Relaxed structures from a DFT study of Fe on S's site in free-standing monolayer 2H-MoS2

They can include metastable forms and reference structures, such as a clean host or a free molecule. Learned potentials proposed many of the starting structures, and made any amorphous part.

A slab (FeMo36S71, charge +2, net moment 4 μB), relaxed in r2SCAN+rVV10:
108
Lattice="19.0338 0 0 -9.5169 16.4837 0 0 0 19" pbc="T T F"
S -0.007 1.827 7.783
S 3.184 1.832 7.832
S 15.838 1.832 7.834
S -1.605 4.587 7.835
S 1.593 4.588 7.832
S -7.933 15.547 7.835
S 7.92 15.547 7.835
S 6.34 1.836 7.908
S 9.511 1.835 7.922
S 12.682 1.837 7.909
S 4.758 4.578 7.906
S 7.927 4.579 7.925
S 11.096 4.578 7.925
S 14.265 4.578 7.907
S -3.186 7.318 7.91
S -0.006 7.332 7.891
S 3.175 7.319 7.908
S 6.343 7.322 7.925
S 9.512 7.322 7.932
S 12.68 7.322 7.926
S -4.771 10.066 7.923
S -1.596 10.069 7.912
S 1.585 10.069 7.912
S 4.759 10.066 7.922
S 7.928 10.067 7.926
S 11.095 10.067 7.926
S -6.358 12.811 7.91
S -3.181 12.813 7.912
S -0.006 12.816 7.914
S 3.169 12.813 7.912
S 6.346 12.811 7.909
S 9.511 12.811 7.907
S -4.756 15.559 7.891
S -1.59 15.568 7.912
S 1.578 15.568 7.912
S 4.743 15.559 7.891
Mo -0.007 0.021 9.344
Mo -1.571 2.73 9.344
Mo 1.559 2.731 9.34
Mo 3.143 0.011 9.405
Mo 15.878 0.009 9.406
Mo 4.732 2.742 9.448
Mo 14.29 2.742 9.449
Mo -0.005 5.463 9.405
Mo 3.156 5.473 9.448
Mo 7.934 13.75 9.45
Mo 6.331 0.002 9.457
Mo 9.511 -0.001 9.469
Mo 12.69 0.002 9.457
Mo 7.919 2.746 9.475
Mo 11.103 2.746 9.475
Mo 6.335 5.488 9.476
Mo 9.511 5.49 9.484
Mo 12.687 5.488 9.477
Mo 15.867 5.473 9.45
Mo -1.593 8.228 9.457
Mo 1.581 8.228 9.457
Mo 4.752 8.232 9.475
Mo 7.925 8.238 9.484
Mo 11.097 8.238 9.484
Mo 14.271 8.232 9.476
Mo -3.181 10.983 9.47
Mo -0.006 10.981 9.465
Mo 3.169 10.983 9.469
Mo 6.344 10.989 9.475
Mo 9.511 10.99 9.477
Mo 12.679 10.989 9.476
Mo -4.773 13.736 9.457
Mo -1.596 13.735 9.465
Mo 1.584 13.734 9.465
Mo 4.761 13.735 9.457
Mo 11.088 13.751 9.45
S 3.077 1.82 10.964
S 6.313 1.828 11.014
S 9.511 1.827 11.026
S 12.708 1.828 11.015
S 15.944 1.817 10.965
S -1.539 4.502 10.965
S 1.529 4.501 10.964
S 4.734 4.564 11.012
S 7.919 4.572 11.033
S 11.103 4.572 11.033
S 14.288 4.563 11.014
S -3.165 7.3 11.015
S -0.005 7.285 10.99
S 3.154 7.3 11.014
S 6.333 7.318 11.033
S 9.511 7.322 11.038
S 12.689 7.318 11.034
S -4.764 10.07 11.027
S -1.59 10.059 11.017
S 1.58 10.058 11.016
S 4.752 10.069 11.026
S 7.925 10.076 11.034
S 11.097 10.076 11.034
S -6.363 12.839 11.015
S -3.186 12.823 11.017
S -0.006 12.817 11.016
S 3.175 12.822 11.017
S 6.351 12.838 11.015
S 9.511 12.838 11.014
S -7.973 15.646 10.966
S -4.796 15.583 10.99
S -1.602 15.569 11.016
S 1.59 15.568 11.017
S 4.783 15.581 10.99
S 7.96 15.645 10.965
Fe -0.004 1.83 11.217

A slab (FeMo36S71, charge +2, net moment 2 μB), relaxed in r2SCAN+rVV10:
108
Lattice="19.0338 0 0 -9.5169 16.4837 0 0 0 19" pbc="T T F"
S 0.001 1.831 7.783
S 3.191 1.835 7.832
S 15.846 1.836 7.836
S -1.599 4.589 7.836
S 1.599 4.593 7.832
S -7.927 15.55 7.835
S 7.927 15.551 7.834
S 6.346 1.84 7.908
S 9.517 1.838 7.921
S 12.689 1.84 7.909
S 4.764 4.581 7.906
S 7.933 4.582 7.924
S 11.102 4.582 7.925
S 14.271 4.581 7.907
S -3.181 7.321 7.909
S 0 7.335 7.891
S 3.181 7.322 7.908
S 6.349 7.325 7.924
S 9.517 7.326 7.93
S 12.686 7.325 7.925
S -4.765 10.069 7.922
S -1.591 10.072 7.911
S 1.59 10.072 7.911
S 4.765 10.07 7.921
S 7.934 10.07 7.925
S 11.101 10.07 7.925
S -6.352 12.815 7.909
S -3.175 12.817 7.911
S 0 12.82 7.913
S 3.175 12.817 7.911
S 6.352 12.815 7.908
S 9.517 12.814 7.907
S -4.75 15.562 7.891
S -1.584 15.571 7.911
S 1.584 15.571 7.911
S 4.75 15.563 7.89
Mo 0 0.025 9.344
Mo -1.563 2.733 9.346
Mo 1.567 2.736 9.339
Mo 3.149 0.013 9.406
Mo 15.885 0.013 9.406
Mo 4.739 2.746 9.449
Mo 14.296 2.746 9.449
Mo 0 5.467 9.406
Mo 3.162 5.477 9.448
Mo 7.94 13.754 9.449
Mo 6.337 0.005 9.456
Mo 9.517 0.003 9.468
Mo 12.697 0.005 9.456
Mo 7.926 2.749 9.475
Mo 11.109 2.749 9.475
Mo -3.161 5.476 9.45
Mo 6.341 5.492 9.475
Mo 9.517 5.494 9.483
Mo 12.693 5.492 9.476
Mo -1.587 8.232 9.457
Mo 1.588 8.232 9.456
Mo 4.758 8.236 9.474
Mo 7.931 8.241 9.483
Mo 11.103 8.241 9.483
Mo 14.276 8.235 9.475
Mo -3.175 10.987 9.469
Mo 0 10.984 9.464
Mo 3.175 10.987 9.468
Mo 6.349 10.992 9.474
Mo 9.517 10.993 9.476
Mo 12.685 10.992 9.475
Mo -4.767 13.74 9.457
Mo -1.59 13.738 9.464
Mo 1.59 13.738 9.464
Mo 4.767 13.74 9.456
Mo -7.94 13.754 9.45
S 3.083 1.823 10.964
S 6.32 1.831 11.014
S 9.517 1.831 11.026
S 12.715 1.831 11.014
S 15.95 1.822 10.965
S -1.533 4.506 10.967
S 1.535 4.506 10.963
S 4.74 4.568 11.012
S 7.925 4.575 11.033
S 11.109 4.575 11.033
S 14.294 4.567 11.014
S -3.16 7.304 11.015
S 0 7.29 10.99
S 3.16 7.304 11.014
S 6.339 7.322 11.032
S 9.517 7.326 11.038
S 12.695 7.322 11.033
S -4.758 10.073 11.026
S -1.585 10.063 11.016
S 1.585 10.062 11.016
S 4.758 10.073 11.025
S 7.931 10.08 11.033
S 11.103 10.08 11.033
S -6.357 12.842 11.015
S -3.181 12.826 11.016
S 0 12.82 11.016
S 3.181 12.826 11.016
S 6.357 12.842 11.014
S 9.517 12.841 11.013
S -7.968 15.65 10.966
S -4.789 15.586 10.99
S -1.596 15.572 11.016
S 1.596 15.572 11.016
S 4.789 15.585 10.99
S 7.967 15.648 10.964
Fe 0.019 1.834 11.217

A slab (FeMo36S71, charge +1, net moment 3 μB), relaxed in r2SCAN+rVV10:
108
Lattice="19.0338 0 0 -9.5169 16.4837 0 0 0 19" pbc="T T F"
S 0 1.831 7.789
S 3.196 1.834 7.841
S 15.844 1.837 7.847
S -1.6 4.591 7.847
S 1.6 4.597 7.841
S -7.925 15.547 7.845
S 7.924 15.548 7.844
S 6.349 1.84 7.919
S 9.517 1.837 7.932
S 12.687 1.84 7.92
S 4.766 4.583 7.917
S 7.934 4.582 7.935
S 11.101 4.582 7.935
S 14.269 4.582 7.918
S -3.181 7.324 7.92
S -0.001 7.339 7.902
S 3.182 7.325 7.919
S 6.349 7.326 7.935
S 9.517 7.326 7.94
S 12.685 7.326 7.936
S -4.764 10.07 7.933
S -1.591 10.074 7.922
S 1.59 10.074 7.922
S 4.764 10.07 7.931
S 7.933 10.069 7.935
S 11.102 10.069 7.936
S -6.351 12.813 7.921
S -3.174 12.816 7.923
S -0.001 12.82 7.924
S 3.173 12.816 7.921
S 6.35 12.813 7.919
S 9.517 12.812 7.918
S -4.747 15.56 7.902
S -1.583 15.57 7.922
S 1.583 15.57 7.922
S 4.747 15.561 7.902
Mo 1.569 2.737 9.344
Mo 0 0.024 9.35
Mo 3.15 0.012 9.416
Mo 15.883 0.012 9.418
Mo -1.562 2.733 9.356
Mo -0.001 5.469 9.417
Mo 6.339 0.005 9.47
Mo 9.517 0.002 9.482
Mo 12.695 0.005 9.47
Mo 4.74 2.746 9.46
Mo 7.926 2.749 9.488
Mo 11.108 2.749 9.488
Mo 14.294 2.746 9.462
Mo -3.162 5.478 9.462
Mo 3.162 5.479 9.46
Mo 6.342 5.492 9.488
Mo 9.517 5.494 9.495
Mo 12.692 5.492 9.489
Mo -1.588 8.234 9.47
Mo 1.588 8.234 9.469
Mo 4.758 8.236 9.487
Mo 7.931 8.241 9.495
Mo 11.103 8.241 9.496
Mo 14.276 8.236 9.488
Mo -3.175 10.987 9.483
Mo 0 10.985 9.478
Mo 3.174 10.987 9.482
Mo 6.349 10.992 9.487
Mo 9.517 10.992 9.488
Mo 12.685 10.992 9.489
Mo -4.766 13.739 9.471
Mo -1.589 13.738 9.479
Mo 1.589 13.738 9.478
Mo 4.766 13.738 9.469
Mo -7.94 13.753 9.462
Mo 7.939 13.753 9.46
S 3.082 1.823 10.974
S 6.321 1.832 11.029
S 9.517 1.831 11.042
S 12.713 1.831 11.029
S 15.949 1.822 10.977
S -1.534 4.506 10.977
S 1.535 4.505 10.973
S 4.741 4.569 11.025
S 7.926 4.576 11.048
S 11.108 4.576 11.048
S 14.292 4.568 11.027
S -3.16 7.305 11.03
S 0 7.291 11.003
S 3.161 7.305 11.028
S 6.34 7.322 11.048
S 12.694 7.322 11.049
S -4.758 10.073 11.043
S -1.585 10.064 11.033
S 1.585 10.064 11.032
S 4.758 10.073 11.041
S 7.931 10.079 11.048
S 11.103 10.079 11.049
S -6.357 12.841 11.03
S -3.18 12.826 11.033
S 0 12.82 11.033
S 3.18 12.826 11.032
S 6.356 12.841 11.028
S 9.516 12.84 11.027
S -4.788 15.585 11.004
S -1.595 15.571 11.033
S 1.595 15.571 11.032
S 4.788 15.584 11.003
S 7.968 15.648 10.974
S -7.968 15.651 10.977
S 9.517 7.326 11.053
Fe 0.034 1.832 11.211

A slab (FeMo36S71, net moment 4 μB), relaxed in r2SCAN+rVV10:
108
Lattice="19.0338 0 0 -9.5169 16.4837 0 0 0 19" pbc="T T F"
S 0.001 1.839 7.817
S 3.238 1.808 7.83
S 15.797 1.808 7.831
S 6.369 1.828 7.918
S 9.517 1.83 7.936
S 12.666 1.828 7.918
S -1.596 4.614 7.855
S 1.597 4.612 7.856
S 4.771 4.589 7.922
S 7.937 4.587 7.943
S 11.098 4.587 7.943
S 14.263 4.59 7.921
S -3.182 7.329 7.941
S 0 7.335 7.929
S 3.183 7.328 7.942
S -3.171 12.808 7.946
S 0.001 12.808 7.947
S 3.173 12.808 7.947
S -4.738 15.547 7.915
S 4.74 15.547 7.916
S -7.939 15.569 7.895
S -1.578 15.556 7.933
S 1.579 15.556 7.933
S 7.94 15.569 7.896
S 6.351 7.337 7.956
S 9.517 7.338 7.962
S 12.683 7.337 7.955
S -4.766 10.075 7.961
S -1.589 10.07 7.95
S 1.59 10.069 7.951
S 4.767 10.075 7.962
S 7.935 10.083 7.968
S 11.099 10.083 7.967
S -6.355 12.823 7.953
S 6.356 12.823 7.953
S 9.517 12.83 7.958
Mo 1.636 2.72 9.328
Mo 17.399 2.723 9.327
Mo 3.176 0.01 9.436
Mo 15.86 0.011 9.437
Mo 0.002 0.072 9.423
Mo -0.001 5.466 9.439
Mo 4.764 2.739 9.453
Mo 7.933 2.746 9.491
Mo 11.102 2.746 9.491
Mo 14.271 2.739 9.452
Mo 3.166 5.476 9.471
Mo 6.346 5.494 9.497
Mo 9.517 5.498 9.507
Mo 12.688 5.495 9.496
Mo 15.868 5.477 9.47
Mo -4.758 8.238 9.511
Mo -1.587 8.23 9.496
Mo 1.588 8.229 9.496
Mo 4.759 8.238 9.512
Mo 7.932 8.249 9.52
Mo 11.103 8.249 9.52
Mo -6.348 10.999 9.519
Mo -3.172 10.985 9.51
Mo 0.001 10.98 9.506
Mo 3.173 10.985 9.511
Mo 6.349 10.999 9.519
Mo 9.517 11.005 9.523
Mo -4.758 13.737 9.494
Mo -1.585 13.731 9.498
Mo 1.587 13.731 9.499
Mo 4.759 13.737 9.495
Mo -7.938 13.768 9.499
Mo 7.939 13.768 9.499
Mo -3.167 16.482 9.477
Mo 0.001 16.48 9.491
Mo 3.168 16.482 9.478
S 3.129 1.823 10.981
S 6.333 1.829 11.031
S 9.518 1.828 11.047
S 12.703 1.83 11.031
S 15.907 1.825 10.981
S -1.545 4.473 10.986
S 1.544 4.472 10.986
S 4.748 4.558 11.027
S 14.287 4.559 11.026
S -3.162 7.295 11.049
S 0 7.281 11.027
S 3.162 7.294 11.05
S -4.77 15.584 11.022
S -1.589 15.569 11.045
S 1.591 15.57 11.045
S 4.772 15.584 11.022
S -7.95 15.668 11.012
S 7.953 15.668 11.012
S 7.927 4.573 11.054
S 11.107 4.573 11.054
S 6.341 7.318 11.066
S 9.517 7.325 11.072
S 12.693 7.318 11.066
S -4.757 10.073 11.069
S -1.584 10.057 11.06
S 1.585 10.057 11.061
S 4.758 10.072 11.069
S 7.931 10.084 11.078
S 11.104 10.084 11.078
S -6.351 12.85 11.06
S -3.174 12.824 11.057
S 0.001 12.817 11.056
S 3.175 12.824 11.058
S 6.352 12.85 11.06
S 9.517 12.857 11.065
Fe 0 2.074 11.183

A slab (FeMo36S71, net moment 2 μB), relaxed in r2SCAN+rVV10:
108
Lattice="19.0338 0 0 -9.5169 16.4837 0 0 0 19" pbc="T T F"
S 0.001 1.83 7.804
S 3.2 1.828 7.853
S 6.351 1.837 7.935
S 12.683 1.837 7.935
S 15.837 1.829 7.856
S -1.596 4.603 7.856
S 1.595 4.606 7.857
S 4.765 4.582 7.93
S 14.269 4.582 7.931
S -3.18 7.33 7.935
S -0.001 7.345 7.916
S 3.18 7.33 7.934
S -1.589 10.077 7.94
S 1.589 10.078 7.94
S 4.762 10.071 7.95
S -6.346 12.812 7.935
S -3.169 12.815 7.94
S 0 12.82 7.943
S 3.17 12.816 7.94
S 6.345 12.811 7.933
S 9.517 12.812 7.93
S -7.913 15.544 7.853
S 7.912 15.546 7.855
S -4.737 15.556 7.91
S -1.58 15.568 7.94
S 1.581 15.568 7.94
S 4.741 15.558 7.914
S 9.517 1.836 7.951
S 7.933 4.581 7.954
S 11.101 4.581 7.954
S 6.348 7.326 7.954
S 9.517 7.326 7.961
S 12.686 7.327 7.954
S -4.762 10.071 7.951
S 7.932 10.069 7.954
S 11.102 10.07 7.954
Mo 0.003 0.018 9.353
Mo 3.165 0.004 9.428
Mo 15.873 0.007 9.431
Mo -1.572 2.739 9.358
Mo 1.572 2.735 9.355
Mo -0.001 5.48 9.433
Mo 6.342 0.001 9.484
Mo 9.517 0 9.501
Mo 12.693 0.002 9.486
Mo 4.74 2.744 9.471
Mo 7.926 2.747 9.505
Mo 11.108 2.747 9.505
Mo 14.294 2.744 9.471
Mo -3.161 5.481 9.471
Mo 3.162 5.483 9.47
Mo 6.34 5.491 9.504
Mo 9.517 5.493 9.514
Mo 12.694 5.492 9.504
Mo -4.756 8.238 9.505
Mo -1.586 8.238 9.486
Mo 1.586 8.238 9.486
Mo 4.756 8.238 9.504
Mo 7.93 8.242 9.514
Mo 11.104 8.242 9.514
Mo -6.347 10.993 9.505
Mo -3.173 10.988 9.501
Mo 0 10.987 9.497
Mo 3.173 10.989 9.5
Mo 6.346 10.993 9.504
Mo 9.517 10.994 9.504
Mo -4.761 13.738 9.484
Mo -1.587 13.737 9.497
Mo 1.588 13.737 9.497
Mo 4.762 13.738 9.485
Mo -7.936 13.753 9.471
Mo 7.936 13.751 9.469
S 3.075 1.819 10.982
S 6.317 1.83 11.043
S 12.716 1.83 11.043
S 15.955 1.824 10.986
S -1.537 4.503 10.984
S 1.536 4.503 10.98
S 4.735 4.565 11.038
S 14.299 4.565 11.038
S -3.158 7.303 11.043
S 0 7.295 11.02
S 3.158 7.304 11.043
S -6.357 12.845 11.043
S 6.357 12.844 11.042
S 9.517 12.848 11.038
S -4.783 15.582 11.019
S 4.786 15.583 11.02
S 7.971 15.65 10.979
S -7.969 15.658 10.981
S 9.517 1.83 11.059
S 7.923 4.574 11.065
S 11.111 4.574 11.064
S 6.337 7.321 11.064
S 9.517 7.326 11.071
S 12.697 7.321 11.064
S -4.757 10.074 11.059
S -1.584 10.065 11.051
S 1.585 10.065 11.05
S 4.757 10.074 11.059
S 7.931 10.082 11.064
S 11.103 10.082 11.064
S -3.179 12.826 11.05
S 0 12.821 11.052
S 3.18 12.826 11.05
S -1.594 15.571 11.05
S 1.595 15.571 11.051
Fe 0.029 1.804 11.196

A slab (FeMo36S71, charge +1, net moment 3 μB), relaxed in HSE06:
108
Lattice="18.902 0 0 -9.451 16.3696 0 0 0 19" pbc="T T F"
S -0.001 1.818 7.761
S 3.168 1.827 7.804
S 15.739 1.828 7.807
S -1.591 4.554 7.807
S 1.59 4.558 7.803
S -7.876 15.442 7.807
S 7.877 15.442 7.806
S 6.303 1.828 7.875
S 9.451 1.825 7.885
S 12.6 1.828 7.873
S 4.732 4.55 7.874
S 7.878 4.55 7.889
S 11.024 4.551 7.888
S 14.17 4.551 7.873
S -3.159 7.272 7.873
S 0 7.285 7.856
S 3.159 7.273 7.873
S 6.305 7.275 7.889
S 9.451 7.275 7.894
S 12.597 7.275 7.889
S -4.731 10 7.885
S -1.579 10.004 7.874
S 1.579 10.004 7.874
S 4.731 10 7.885
S 7.878 10 7.889
S 11.024 10 7.889
S -6.308 12.725 7.875
S -3.152 12.728 7.875
S 0 12.732 7.875
S 3.152 12.728 7.874
S 6.308 12.725 7.874
S 9.451 12.724 7.875
S -4.717 15.455 7.858
S -1.573 15.463 7.875
S 1.572 15.463 7.874
S 4.718 15.456 7.856
Mo 0 0.023 9.309
Mo -1.553 2.715 9.312
Mo 1.557 2.718 9.304
Mo 3.127 0.014 9.368
Mo 6.294 0.005 9.416
Mo 9.451 0.002 9.426
Mo 12.608 0.005 9.414
Mo 15.775 0.014 9.368
Mo 4.708 2.728 9.411
Mo 7.871 2.73 9.433
Mo 11.031 2.73 9.432
Mo 14.195 2.728 9.41
Mo -3.141 5.441 9.41
Mo -0.001 5.429 9.367
Mo 3.141 5.441 9.409
Mo 6.298 5.455 9.435
Mo 9.451 5.456 9.441
Mo 12.604 5.455 9.434
Mo -1.577 8.177 9.414
Mo 1.576 8.177 9.414
Mo 4.725 8.18 9.433
Mo 7.876 8.184 9.441
Mo 11.026 8.184 9.441
Mo 14.177 8.179 9.433
Mo -3.152 10.911 9.426
Mo 0 10.91 9.421
Mo 3.152 10.912 9.426
Mo 6.305 10.916 9.433
Mo 9.451 10.916 9.435
Mo 12.597 10.916 9.434
Mo -4.733 13.644 9.416
Mo -1.578 13.643 9.422
Mo 1.578 13.643 9.421
Mo 4.733 13.644 9.415
Mo -7.885 13.657 9.412
Mo 7.885 13.656 9.411
S 3.067 1.81 10.92
S 15.833 1.81 10.92
S -1.527 4.482 10.92
S 1.526 4.481 10.918
S 0 7.242 10.941
S -7.908 15.536 10.922
S -4.754 15.477 10.943
S 4.754 15.477 10.941
S 7.909 15.534 10.92
S 6.279 1.818 10.968
S 9.451 1.817 10.978
S 12.623 1.818 10.967
S 4.71 4.539 10.967
S 7.871 4.544 10.986
S 11.031 4.544 10.985
S 14.191 4.538 10.967
S -3.139 7.257 10.967
S 3.139 7.257 10.967
S 6.296 7.273 10.986
S 9.451 7.275 10.991
S 12.606 7.272 10.986
S -4.724 10.003 10.978
S -1.573 9.995 10.968
S 1.574 9.995 10.968
S 4.724 10.004 10.978
S 7.875 10.009 10.986
S 11.026 10.008 10.986
S -6.311 12.75 10.968
S -3.157 12.737 10.969
S 0 12.732 10.968
S 3.157 12.737 10.968
S 9.451 12.748 10.968
S 6.31 12.75 10.967
S -1.583 15.463 10.969
S 1.583 15.463 10.968
Fe 0.024 1.818 11.239

A slab (FeMo36S71, net moment 4 μB), relaxed in HSE06:
108
Lattice="18.902 0 0 -9.451 16.3696 0 0 0 19" pbc="T T F"
S 0 1.828 7.791
S 3.205 1.803 7.803
S 15.697 1.803 7.803
S -1.584 4.578 7.825
S 1.585 4.578 7.825
S 6.32 1.818 7.882
S 9.451 1.819 7.897
S 12.583 1.818 7.882
S 4.736 4.557 7.887
S 7.881 4.554 7.904
S 11.022 4.554 7.904
S 14.166 4.557 7.886
S -3.159 7.278 7.901
S 0 7.284 7.89
S 3.16 7.278 7.901
S 6.306 7.285 7.914
S 9.451 7.285 7.919
S 12.596 7.285 7.914
S -4.732 10.005 7.918
S -1.578 10.001 7.908
S 1.579 10.001 7.908
S 4.733 10.005 7.918
S 7.88 10.011 7.923
S 11.022 10.011 7.923
S -6.311 12.734 7.909
S -3.15 12.722 7.904
S 0 12.723 7.904
S 3.15 12.722 7.904
S 6.311 12.734 7.909
S 9.451 12.739 7.914
S -4.71 15.444 7.877
S 4.71 15.444 7.877
S -7.885 15.459 7.853
S -1.569 15.452 7.893
S 1.569 15.452 7.893
S 7.886 15.459 7.854
Mo 1.616 2.704 9.299
Mo 17.286 2.704 9.299
Mo 3.149 0.011 9.392
Mo 6.304 -0.001 9.431
Mo 12.598 0 9.431
Mo 15.753 0.011 9.392
Mo 0 0.06 9.371
Mo 4.728 2.722 9.412
Mo 7.877 2.728 9.444
Mo 11.025 2.728 9.444
Mo 14.174 2.722 9.412
Mo 0 5.433 9.397
Mo 3.146 5.442 9.426
Mo 15.757 5.442 9.426
Mo 12.6 5.457 9.45
Mo -1.576 8.176 9.447
Mo 1.577 8.176 9.447
Mo -4.726 13.643 9.444
Mo -1.575 13.638 9.448
Mo 1.575 13.638 9.448
Mo 4.727 13.643 9.444
Mo -7.884 13.669 9.448
Mo 7.884 13.668 9.448
Mo 0 16.367 9.443
Mo 6.302 5.457 9.45
Mo 9.451 5.459 9.458
Mo -4.725 8.182 9.461
Mo 4.726 8.182 9.461
Mo 7.876 8.191 9.469
Mo 11.026 8.191 9.469
Mo -6.305 10.922 9.466
Mo -3.151 10.91 9.459
Mo 0 10.906 9.455
Mo 3.151 10.91 9.459
Mo 6.305 10.922 9.466
Mo 9.451 10.926 9.471
S 3.106 1.81 10.936
S 15.796 1.811 10.936
S -1.538 4.456 10.937
S 1.539 4.456 10.937
S 6.289 1.817 10.978
S 9.451 1.816 10.992
S 12.614 1.817 10.978
S 4.716 4.53 10.975
S 7.873 4.542 10.999
S 11.03 4.542 10.999
S 14.187 4.53 10.975
S -3.141 7.25 10.993
S 0 7.237 10.973
S 3.141 7.25 10.993
S 6.297 7.269 11.008
S 9.451 7.275 11.013
S 12.605 7.269 11.008
S -4.725 10.004 11.009
S -1.574 9.992 11.001
S 1.574 9.992 11.001
S 4.725 10.004 11.009
S 7.876 10.013 11.017
S 11.027 10.013 11.017
S -3.153 12.737 10.998
S 0 12.73 10.997
S 3.153 12.737 10.998
S -6.307 12.759 11
S 6.307 12.759 11
S 9.451 12.763 11.005
S -4.739 15.476 10.966
S -1.579 15.462 10.989
S 1.579 15.462 10.989
S 4.74 15.476 10.966
S -7.896 15.552 10.956
S 7.897 15.552 10.956
Fe 0.001 2.013 11.209

A slab (FeMo36S71, net moment 2 μB), relaxed in HSE06:
108
Lattice="18.902 0 0 -9.451 16.3696 0 0 0 19" pbc="T T F"
S 0.005 1.816 7.768
S 3.175 1.814 7.805
S 15.729 1.813 7.804
S -1.581 4.57 7.804
S 1.589 4.579 7.796
S -7.859 15.441 7.806
S 7.855 15.432 7.796
S 6.306 1.823 7.875
S 9.453 1.822 7.889
S 12.6 1.824 7.877
S 4.736 4.549 7.866
S 7.883 4.547 7.888
S 11.029 4.547 7.892
S 14.176 4.547 7.877
S -3.156 7.274 7.877
S -0.001 7.294 7.853
S 3.159 7.284 7.863
S 6.307 7.275 7.882
S 9.456 7.273 7.893
S 12.603 7.273 7.892
S -4.727 10.001 7.889
S -1.58 10.008 7.877
S 1.575 10.01 7.871
S 4.728 10.002 7.877
S 7.88 9.998 7.882
S 11.03 9.998 7.888
S -6.302 12.725 7.875
S -3.151 12.73 7.88
S -0.003 12.734 7.879
S 3.145 12.728 7.871
S 6.298 12.72 7.863
S 9.455 12.722 7.866
S -4.715 15.454 7.862
S -1.573 15.462 7.88
S 1.569 15.462 7.877
S 4.708 15.451 7.852
Mo 18.887 0 9.296
Mo -1.561 2.72 9.302
Mo 1.569 2.74 9.297
Mo 3.135 0.009 9.376
Mo 6.296 0.003 9.42
Mo 9.451 0 9.431
Mo 12.604 0 9.416
Mo 15.763 0 9.366
Mo 4.711 2.728 9.404
Mo 7.873 2.728 9.434
Mo 11.033 2.727 9.436
Mo 14.196 2.723 9.41
Mo -3.135 5.442 9.41
Mo 0.006 5.446 9.367
Mo 3.147 5.453 9.395
Mo 6.3 5.455 9.427
Mo 9.454 5.455 9.44
Mo 12.609 5.452 9.437
Mo -4.721 8.18 9.436
Mo -1.574 8.182 9.416
Mo 1.577 8.184 9.41
Mo 4.726 8.183 9.424
Mo 7.878 8.184 9.435
Mo 11.03 8.183 9.44
Mo -6.302 10.916 9.434
Mo -3.151 10.913 9.431
Mo 0 10.913 9.424
Mo 3.15 10.913 9.422
Mo 6.302 10.914 9.424
Mo 9.452 10.914 9.428
Mo -4.73 13.644 9.42
Mo -1.578 13.643 9.428
Mo 1.575 13.642 9.423
Mo 4.727 13.64 9.409
Mo 7.877 13.646 9.395
Mo -7.883 13.655 9.404
S 3.065 1.821 10.916
S 15.84 1.801 10.919
S -1.517 4.48 10.918
S 1.543 4.498 10.91
S 0.005 7.252 10.941
S -7.921 15.534 10.916
S -4.751 15.475 10.949
S 4.748 15.468 10.941
S 7.901 15.513 10.91
S 6.277 1.821 10.968
S 9.452 1.817 10.981
S 12.626 1.814 10.968
S 4.708 4.541 10.956
S 7.871 4.545 10.982
S 11.034 4.543 10.986
S 14.2 4.534 10.967
S -3.134 7.256 10.968
S 3.142 7.261 10.958
S 6.296 7.273 10.977
S 9.451 7.275 10.987
S 12.609 7.271 10.986
S -4.724 10.004 10.981
S -1.572 9.997 10.971
S 1.576 9.997 10.966
S 4.725 10.004 10.971
S 7.875 10.009 10.977
S 11.025 10.009 10.982
S -3.157 12.737 10.974
S 0.001 12.732 10.972
S 3.156 12.735 10.966
S 6.309 12.746 10.958
S 9.447 12.75 10.956
S -6.314 12.752 10.968
S -1.583 15.463 10.974
S 1.583 15.461 10.971
Fe -0.048 1.837 11.232
